Relaxed structures from a DFT study of H on N's site at the perfect basal screw dislocation in GaN (P63mc)

They can include metastable forms and reference structures, such as a clean host or a free molecule. Learned potentials proposed many of the starting structures, and made any amorphous part.

The defect in the dipole's cell (Ga288HN287, charge -2), relaxed in r2SCAN:
576
Lattice="16.6421 -15.5336 1.5917 16.5744 15.5336 -1.592 0 0 12.7345" pbc="T T T"
N 23.262 7.469 -0.656
Ga 23.26 5.517 -0.553
Ga 10.366 8.082 -0.635
N 12.208 7.452 -0.479
Ga 21.427 8.103 -0.5
N 21.432 10.054 -0.489
Ga 12.212 10.67 -0.503
N 21.423 4.887 -0.376
Ga 12.222 5.5 -0.416
N 17.74 7.461 -0.401
Ga 15.9 8.093 -0.399
N 15.9 10.044 -0.411
Ga 17.739 10.685 -0.399
N 15.91 4.866 -0.307
Ga 17.746 5.51 -0.312
N 17.732 12.635 -0.33
Ga 15.893 13.272 -0.316
N 12.211 2.264 -0.178
Ga 21.399 2.936 -0.192
N 17.737 2.277 -0.123
Ga 15.902 2.916 -0.137
N 15.936 -0.316 0.143
Ga 17.766 0.331 0.12
N 21.443 -0.32 0.221
Ga 12.242 0.319 0.185
N 3.851 2.278 0.201
Ga 29.666 2.918 0.157
N 17.773 -2.901 0.326
Ga 15.933 -2.265 0.304
Ga 23.245 0.367 0.31
N 12.248 -2.918 0.396
Ga 21.462 -2.267 0.422
N 10.432 -0.323 0.381
Ga 10.414 -2.266 0.539
Ga 23.308 -4.849 0.649
N 23.299 -2.893 0.621
N 25.972 2.219 0.561
Ga 7.611 2.902 0.559
N 7.613 4.854 0.609
N 10.403 -5.499 0.665
Ga 26.033 5.522 0.689
N 27.013 -5.498 0.92
Ga 6.7 -4.843 0.947
N 9.431 7.442 0.942
Ga 24.195 8.105 0.911
N 6.69 -2.89 0.967
Ga 27.021 -2.272 1.024
N 24.211 4.867 1.027
Ga 9.444 5.487 0.963
N 27.037 -0.336 1.147
Ga 24.202 2.903 1.146
N 20.498 7.469 1.109
Ga 13.137 8.085 1.119
N 13.141 10.035 1.094
Ga 20.504 10.687 1.119
N 28.855 -2.917 1.177
Ga 4.854 -2.265 1.174
N 9.396 2.25 1.247
N 13.152 4.86 1.2
Ga 20.498 5.52 1.213
N 14.978 7.454 1.193
Ga 18.661 8.1 1.185
N 18.663 10.05 1.185
Ga 14.978 10.676 1.183
Ga 6.646 0.354 1.312
N 18.663 4.875 1.29
Ga 14.986 5.503 1.27
N 14.977 12.626 1.262
Ga 18.659 13.273 1.269
N 4.835 -0.315 1.385
N 32.526 -0.311 1.426
Ga 28.837 0.325 1.38
N 20.461 2.278 1.431
Ga 13.141 2.912 1.404
Ga 1.141 0.333 1.465
N 14.977 2.272 1.471
Ga 18.644 2.925 1.457
N 14.947 -13.255 1.699
Ga 18.671 -12.609 1.741
N 18.684 -0.316 1.742
Ga 15.005 0.324 1.717
N 13.181 -0.321 1.793
Ga 20.508 0.341 1.763
N 28.81 2.266 1.776
Ga 4.793 2.927 1.832
N 18.692 -10.659 1.907
Ga 15.002 -10.032 1.92
N 15.012 -2.906 1.912
Ga 18.692 -2.265 1.913
N 13.168 -10.672 1.995
Ga 20.531 -10.021 1.995
N 15.004 -8.08 1.996
Ga 18.691 -7.438 2.007
N 18.696 -5.487 2.001
Ga 15.009 -4.855 1.998
N 20.53 -2.903 2.012
Ga 13.172 -2.269 1.96
N 24.283 -0.308 2.02
Ga 9.446 0.322 1.964
N 6.587 2.245 2.021
Ga 26.997 2.93 2.018
N 20.53 -8.071 2.092
Ga 13.165 -7.441 2.068
N 13.172 -5.494 2.083
Ga 20.537 -4.855 2.071
N 9.465 -2.903 2.173
Ga 24.246 -2.253 2.221
N 26.997 4.873 2.228
Ga 6.662 5.486 2.19
N 9.456 -8.064 2.265
Ga 24.235 -7.453 2.295
N 24.241 -5.497 2.26
Ga 9.472 -4.851 2.27
N 7.631 -5.477 2.522
Ga 26.079 -4.862 2.498
Ga 7.64 -2.251 2.548
N 23.264 7.455 2.524
Ga 10.367 8.075 2.547
N 26.07 -2.912 2.572
N 10.392 4.852 2.596
Ga 23.268 5.5 2.622
Ga 26.049 0.345 2.733
N 12.21 7.448 2.704
Ga 21.429 8.1 2.685
N 21.433 10.052 2.696
Ga 12.212 10.663 2.679
N 3.921 -2.896 2.766
Ga 29.781 -2.273 2.795
N 7.686 -0.309 2.754
N 23.19 2.247 2.834
Ga 10.38 2.906 2.837
N 21.427 4.881 2.804
Ga 12.223 5.497 2.768
N 17.74 7.461 2.785
Ga 15.9 8.091 2.786
N 15.903 10.041 2.773
Ga 17.741 10.683 2.786
N 29.788 -0.325 2.946
N 15.908 4.866 2.878
Ga 17.742 5.511 2.875
N 17.739 12.632 2.855
Ga 15.902 13.265 2.869
N 2.074 -0.311 3.031
Ga 3.901 0.343 3.023
Ga 31.61 0.323 3.041
N 12.212 2.265 3.007
Ga 21.398 2.929 2.981
N 17.726 2.276 3.072
Ga 15.895 2.916 3.052
N 17.74 -13.255 3.306
Ga 15.904 -12.616 3.304
N 15.93 -0.316 3.329
Ga 17.758 0.33 3.309
N 21.445 -0.321 3.399
Ga 12.243 0.319 3.37
N 3.854 2.278 3.382
Ga 29.761 2.916 3.357
N 15.932 -10.667 3.494
Ga 17.768 -10.024 3.505
N 17.77 -2.902 3.513
Ga 15.931 -2.265 3.489
Ga 23.255 0.349 3.477
N 21.46 -10.655 3.588
Ga 12.25 -10.023 3.614
N 17.768 -8.074 3.593
Ga 15.929 -7.44 3.586
N 15.933 -5.49 3.591
Ga 17.772 -4.852 3.585
N 12.249 -2.913 3.581
Ga 21.46 -2.271 3.603
N 10.432 -0.321 3.565
N 25.989 2.25 3.571
N 12.239 -8.074 3.671
Ga 21.463 -7.444 3.698
N 21.467 -5.491 3.678
Ga 12.245 -4.859 3.682
Ga 10.413 -2.264 3.724
Ga 7.61 2.902 3.743
Ga 10.399 -7.436 3.835
Ga 23.307 -4.854 3.829
N 23.297 -2.899 3.799
N 7.612 4.855 3.794
Ga 26.047 5.507 3.85
N 23.3 -8.092 3.866
N 10.406 -5.488 3.852
N 27.016 -5.507 4.101
Ga 6.699 -4.837 4.134
Ga 9.444 5.487 4.147
N 9.432 7.442 4.127
Ga 24.199 8.096 4.089
N 6.689 -2.886 4.153
Ga 27.022 -2.273 4.193
N 24.222 4.86 4.203
N 27.043 -0.33 4.307
Ga 24.225 2.906 4.284
N 20.501 7.466 4.292
Ga 13.138 8.081 4.302
N 13.143 10.03 4.277
Ga 20.505 10.685 4.304
N 28.856 -2.923 4.359
Ga 4.853 -2.264 4.359
N 9.395 2.251 4.431
N 13.153 4.86 4.386
Ga 20.503 5.517 4.395
N 14.979 7.453 4.378
Ga 18.662 8.098 4.37
N 18.664 10.048 4.371
Ga 14.981 10.671 4.366
N 14.984 12.62 4.445
Ga 28.853 0.313 4.55
Ga 6.644 0.355 4.497
N 18.667 4.873 4.473
Ga 14.987 5.502 4.457
Ga 18.658 13.271 4.457
N 4.832 -0.314 4.57
N 32.544 -0.319 4.612
N 20.472 2.275 4.612
Ga 13.142 2.912 4.591
Ga 18.651 2.923 4.641
Ga 1.154 0.331 4.65
N 14.978 2.273 4.662
N 15.011 -13.264 4.894
Ga 18.675 -12.609 4.921
N 18.688 -0.316 4.925
Ga 15.005 0.324 4.905
Ga 20.513 0.338 4.945
N 28.829 2.257 4.933
N 13.181 -0.321 4.979
Ga 4.79 2.926 5.018
N 18.693 -10.659 5.091
Ga 15.017 -10.026 5.103
N 15.012 -2.906 5.098
Ga 13.172 -2.269 5.147
Ga 18.693 -2.265 5.097
Ga 9.445 0.323 5.148
Ga 27.009 2.924 5.09
N 13.185 -10.671 5.175
Ga 20.532 -10.021 5.179
N 15.009 -8.077 5.18
Ga 18.692 -7.438 5.192
N 18.696 -5.487 5.185
Ga 15.01 -4.855 5.184
N 20.53 -2.904 5.196
N 24.287 -0.321 5.19
N 6.585 2.245 5.205
N 20.531 -8.072 5.276
Ga 13.17 -7.441 5.253
N 13.173 -5.494 5.268
Ga 20.537 -4.856 5.254
N 9.462 -8.078 5.442
N 24.239 -5.502 5.442
N 9.464 -2.903 5.358
Ga 24.246 -2.267 5.396
N 27.007 4.858 5.39
Ga 6.662 5.487 5.375
Ga 24.234 -7.457 5.478
Ga 9.472 -4.851 5.456
N 7.633 -5.484 5.704
Ga 26.078 -4.874 5.674
N 26.069 -2.927 5.738
Ga 7.64 -2.25 5.734
N 23.269 7.45 5.702
Ga 10.366 8.079 5.732
N 10.392 4.853 5.781
Ga 23.273 5.497 5.798
N 7.686 -0.308 5.939
Ga 26.058 0.318 5.88
N 12.209 7.451 5.889
Ga 21.433 8.097 5.868
N 21.435 10.049 5.88
Ga 12.219 10.654 5.864
N 3.921 -2.897 5.952
Ga 29.791 -2.284 5.972
N 23.204 2.241 5.999
Ga 10.379 2.907 6.021
N 21.434 4.878 5.983
Ga 12.222 5.499 5.953
N 17.741 7.458 5.969
Ga 15.901 8.09 5.971
N 15.901 10.041 5.96
Ga 17.74 10.682 5.971
N 17.733 12.633 6.041
N 29.808 -0.336 6.115
N 15.913 4.865 6.063
Ga 17.748 5.508 6.06
Ga 15.894 13.266 6.058
N 2.072 -0.313 6.223
Ga 3.899 0.343 6.212
Ga 31.625 0.319 6.22
N 12.21 2.265 6.192
Ga 15.908 2.915 6.239
Ga 21.412 2.928 6.16
N 17.746 2.278 6.264
N 17.764 -13.258 6.495
Ga 15.94 -12.615 6.496
N 15.937 -0.315 6.515
Ga 17.768 0.33 6.496
Ga 29.783 2.91 6.517
N 21.455 -0.322 6.581
Ga 12.242 0.32 6.555
Ga 23.263 0.344 6.644
N 25.994 2.241 6.616
N 3.854 2.278 6.572
N 15.938 -10.666 6.682
Ga 17.774 -10.022 6.691
N 17.773 -2.9 6.699
Ga 15.933 -2.265 6.675
N 10.432 -0.322 6.749
N 21.459 -10.655 6.773
Ga 12.259 -10.028 6.792
N 17.77 -8.073 6.778
Ga 15.931 -7.44 6.772
N 15.935 -5.49 6.777
Ga 17.774 -4.851 6.77
N 12.248 -2.918 6.766
Ga 21.462 -2.272 6.785
N 12.243 -8.081 6.852
Ga 21.463 -7.444 6.883
N 21.467 -5.49 6.863
Ga 12.244 -4.865 6.867
Ga 10.414 -2.264 6.908
Ga 7.609 2.902 6.927
Ga 10.4 -7.452 7.019
N 10.405 -5.5 7.035
Ga 23.308 -4.858 7.012
N 23.299 -2.903 6.979
N 7.612 4.855 6.977
Ga 26.05 5.471 7.031
N 23.3 -8.09 7.052
N 27.015 -5.5 7.287
Ga 6.701 -4.843 7.317
N 6.69 -2.89 7.337
Ga 27.037 -2.326 7.347
Ga 9.444 5.489 7.331
N 9.431 7.444 7.311
Ga 24.205 8.088 7.27
N 27.086 -0.392 7.416
Ga 24.236 2.908 7.447
N 24.221 4.856 7.379
N 28.871 -2.936 7.54
Ga 4.854 -2.265 7.544
N 20.502 7.462 7.474
Ga 13.137 8.084 7.49
N 13.139 10.033 7.469
Ga 20.505 10.685 7.486
N 9.394 2.251 7.615
N 13.153 4.861 7.569
Ga 14.987 5.502 7.639
Ga 20.511 5.511 7.579
N 14.978 7.454 7.563
Ga 18.664 8.097 7.553
N 18.664 10.047 7.554
Ga 14.976 10.674 7.552
N 14.97 12.625 7.633
Ga 18.657 13.272 7.641
Ga 28.883 0.283 7.714
Ga 6.645 0.355 7.681
N 18.676 4.87 7.657
N 4.834 -0.316 7.755
N 32.528 -0.318 7.81
Ga 1.142 0.33 7.841
N 14.978 2.272 7.842
N 20.525 2.28 7.814
Ga 13.142 2.913 7.773
Ga 18.683 2.92 7.833
N 15.026 -13.268 8.07
Ga 18.674 -12.611 8.116
N 18.706 -0.31 8.111
Ga 15.006 0.324 8.088
Ga 20.538 0.341 8.137
N 28.875 2.226 8.084
Ga 27.075 2.819 8.114
N 13.181 -0.321 8.162
Ga 4.792 2.927 8.204
N 18.692 -10.66 8.279
Ga 15.015 -10.03 8.291
N 15.011 -2.909 8.281
Ga 13.172 -2.269 8.329
Ga 18.7 -2.261 8.282
Ga 9.445 0.323 8.332
N 13.181 -10.682 8.359
Ga 20.532 -10.021 8.365
N 15.007 -8.081 8.365
Ga 13.165 -7.454 8.441
Ga 18.694 -7.436 8.377
N 18.7 -5.485 8.37
Ga 15.008 -4.858 8.368
Ga 20.541 -4.85 8.441
N 20.539 -2.896 8.384
N 24.292 -0.33 8.373
N 6.586 2.245 8.39
N 20.532 -8.071 8.461
N 13.172 -5.505 8.454
N 9.465 -2.905 8.541
N 9.469 -8.109 8.627
N 24.243 -5.492 8.629
Ga 9.473 -4.853 8.638
Ga 24.238 -2.28 8.58
N 26.974 4.735 8.583
Ga 6.662 5.488 8.559
Ga 24.235 -7.451 8.664
N 7.637 -5.491 8.885
Ga 26.081 -4.861 8.866
N 26.078 -2.9 8.929
Ga 7.641 -2.252 8.917
N 23.266 7.459 8.878
Ga 10.365 8.082 8.917
Ga 26.105 0.136 8.966
N 10.392 4.853 8.964
Ga 23.272 5.506 8.984
Ga 21.432 8.1 9.049
N 3.92 -2.898 9.134
N 7.686 -0.31 9.122
Ga 12.222 5.499 9.136
N 12.207 7.451 9.073
N 15.9 10.044 9.144
N 21.434 10.051 9.063
Ga 12.206 10.671 9.05
Ga 29.773 -2.277 9.168
H 26.285 1.805 9.2
N 23.365 2.283 9.246
Ga 10.379 2.907 9.204
N 15.913 4.866 9.245
N 21.441 4.874 9.167
Ga 17.748 5.508 9.24
N 17.74 7.459 9.151
Ga 15.901 8.093 9.154
Ga 17.739 10.683 9.153
N 17.73 12.634 9.223
Ga 15.892 13.27 9.24
N 29.761 -0.327 9.329
N 2.071 -0.313 9.407
Ga 3.898 0.342 9.395
Ga 31.589 0.323 9.417
N 12.21 2.265 9.374
N 17.741 2.276 9.434
Ga 15.906 2.916 9.417
Ga 21.497 2.926 9.362
N 17.745 -13.258 9.687
Ga 15.911 -12.621 9.699
N 15.939 -0.316 9.696
Ga 12.242 0.32 9.737
Ga 17.769 0.33 9.675
N 21.495 -0.299 9.768
N 3.851 2.278 9.755
Ga 29.687 2.908 9.754
N 15.93 -10.671 9.87
Ga 17.768 -10.025 9.877
N 12.248 -2.918 9.948
N 17.774 -2.9 9.88
Ga 15.933 -2.266 9.857
N 10.432 -0.323 9.932
Ga 23.325 0.375 9.869
N 21.46 -10.655 9.958
Ga 12.235 -10.065 9.983
N 12.228 -8.111 10.036
N 17.768 -8.075 9.961
Ga 15.929 -7.442 9.957
N 15.935 -5.492 9.96
N 21.471 -5.488 10.047
Ga 12.243 -4.864 10.048
Ga 17.773 -4.85 9.953
Ga 21.476 -2.255 9.972
Ga 21.464 -7.442 10.067
Ga 10.413 -2.265 10.091
Ga 7.61 2.903 10.11
N 23.301 -8.089 10.235
Ga 10.396 -7.451 10.199
N 10.405 -5.501 10.215
Ga 23.31 -4.851 10.202
N 23.308 -2.894 10.174
N 7.613 4.855 10.161
Ga 26.029 5.477 10.233
N 27.01 -5.497 10.473
Ga 6.702 -4.847 10.499
N 6.69 -2.893 10.519
Ga 9.444 5.489 10.514
N 9.431 7.444 10.495
Ga 24.2 8.083 10.455
Ga 27.007 -2.265 10.576
N 24.184 4.925 10.573
N 13.137 10.038 10.646
N 28.839 -2.91 10.731
Ga 4.855 -2.266 10.726
N 26.98 -0.293 10.674
N 14.977 7.455 10.745
N 20.503 7.464 10.655
Ga 13.136 8.088 10.67
Ga 18.664 8.097 10.735
N 18.663 10.048 10.737
Ga 14.973 10.68 10.734
Ga 20.504 10.687 10.669
N 9.395 2.25 10.798
Ga 24.334 2.955 10.804
N 13.153 4.861 10.752
N 18.672 4.874 10.838
Ga 14.987 5.503 10.821
Ga 20.509 5.514 10.758
N 14.965 12.632 10.813
Ga 18.657 13.273 10.822
N 4.835 -0.316 10.937
Ga 28.793 0.349 10.921
Ga 6.645 0.354 10.863
N 32.524 -0.314 10.987
Ga 1.138 0.332 11.021
N 14.978 2.272 11.021
N 20.501 2.282 10.966
Ga 13.142 2.913 10.955
Ga 18.671 2.923 10.999
N 14.961 -13.262 11.272
Ga 18.671 -12.611 11.299
N 13.181 -0.321 11.344
N 18.704 -0.311 11.289
Ga 15.006 0.324 11.269
Ga 20.534 0.345 11.309
N 28.636 2.291 11.297
Ga 4.792 2.927 11.386
N 18.692 -10.66 11.462
Ga 15 -10.034 11.474
Ga 20.531 -10.021 11.548
N 15.002 -8.083 11.546
Ga 15.007 -4.859 11.549
N 15.011 -2.909 11.463
Ga 13.172 -2.27 11.512
Ga 18.7 -2.261 11.463
Ga 9.445 0.322 11.515
N 13.163 -10.681 11.555
N 20.531 -8.071 11.644
Ga 13.16 -7.454 11.619
Ga 18.693 -7.437 11.56
N 13.17 -5.504 11.631
N 18.699 -5.486 11.552
Ga 20.54 -4.85 11.621
N 20.538 -2.897 11.56
N 24.281 -0.298 11.591
N 6.586 2.245 11.573
Ga 26.709 2.97 11.593
N 9.465 -2.907 11.724
Ga 6.662 5.487 11.741
N 9.467 -8.096 11.798
Ga 24.235 -7.451 11.848
N 24.242 -5.494 11.814
Ga 9.471 -4.856 11.821
Ga 24.245 -2.247 11.779
N 26.978 4.909 11.81
N 7.634 -5.492 12.07
Ga 26.078 -4.856 12.052
N 26.069 -2.902 12.127
Ga 7.641 -2.252 12.099
N 10.392 4.853 12.147
N 3.919 -2.896 12.317
Ga 29.77 -2.258 12.345
N 7.687 -0.31 12.304
Ga 26.031 0.351 12.332
N 23.173 2.254 12.421
Ga 10.38 2.907 12.387
N 29.755 -0.304 12.488
N 2.071 -0.311 12.585
Ga 3.899 0.343 12.576
Ga 31.586 0.331 12.589
N 17.737 -13.256 12.865
Ga 15.902 -12.616 12.872
N 15.929 -10.667 13.049
N 21.46 -10.655 13.14
Ga 17.765 -10.024 13.058
N 17.766 -8.074 13.143
Ga 15.926 -7.442 13.138
N 15.933 -5.492 13.142
Ga 17.772 -4.852 13.134
Ga 12.23 -10.03 13.174
N 12.237 -8.078 13.221
Ga 21.464 -7.442 13.25
N 21.469 -5.488 13.229
Ga 12.242 -4.866 13.23
N 23.3 -8.09 13.418
Ga 10.393 -7.452 13.381
